Orthorhombic Ta2Co2GeSi from first principles

Ta2Co2GeSi was modelled from Ta2Ni2GeSi (Pmc21; itself a constructed crystal) by replacing Ni by Co.

How was it computed?
The geometry is from r2SCAN (500 eV cutoff) under symmetry constraints. Values from the hybrid HSE06, PBEsol and the machine-learned potential MACE-MPA-0 follow a separate relaxation.

Computing times, on virtual CPUs of a shared AMD EPYC server
Method | k-points | One run
r2SCAN | 8×4×5 | 1.9 min on 1 CPU
PBEsol | 8×4×5 | 95 s on 1 CPU
r2SCAN+rVV10 | 8×4×5 | 78 s on 1 CPU
HSE06 | 8×4×5 | 1.7 min on 6 CPUs
MACE-MPA-0 | n/a | under 1 s on 1 CPU
One run is the wall time to compute the 12-atom cell from scratch, at fixed geometry with those k-points, plus any analysis of its bands, orbitals and charges, which differs between methods.

The properties listed below are for a state with no moment on Co. HSE06 tends to make a metal's bands too wide and its moments too large, so a GGA is often nearer to measurement. The density of states is a broadened average over interpolated bands, and can be 20% or more from the value at the Fermi level itself.

Where are the atoms?
data_Ta2Co2GeSi
_symmetry_space_group_name_H-M 'Pmc21'
_symmetry_Int_Tables_number 26
_cell_length_a 3.67
_cell_length_b 7.038
_cell_length_c 6.228
_cell_angle_alpha 90
_cell_angle_beta 90
_cell_angle_gamma 90
loop_
_atom_site_label
_atom_site_fract_x
_atom_site_fract_y
_atom_site_fract_z
Si1 0.5 0.1323 0.7119
Co1 0 0.694 0.1293
Co2 0.5 0.1782 0.3486
Ge1 0 0.3685 0.2578
Ta1 0 0.0681 0.0038
Ta2 0.5 0.5705 0.4631

What does the calculation predict?
Property | r2SCAN | HSE06 | PBEsol | MACE-MPA-0
Formation energy (eV/atom) | −0.527 | −0.456 | −0.646 | −0.576
Volume per atom (Å³) | 13.41 | 13.30 | 13.29 | 13.67
Bulk modulus (GPa) | n/a | n/a | n/a | 256
Density of states within 0.4 eV of E_F (states/eV per atom) | 0.43 | 0.22 | 0.49 | n/a

It has no band gap in r2SCAN, and the states at the Fermi level are mainly Co d and Ta d. It has none in HSE06 either.

What is known of its stability?
At 0 K, MACE-MPA-0 finds no imaginary vibration in a supercell of 48 atoms.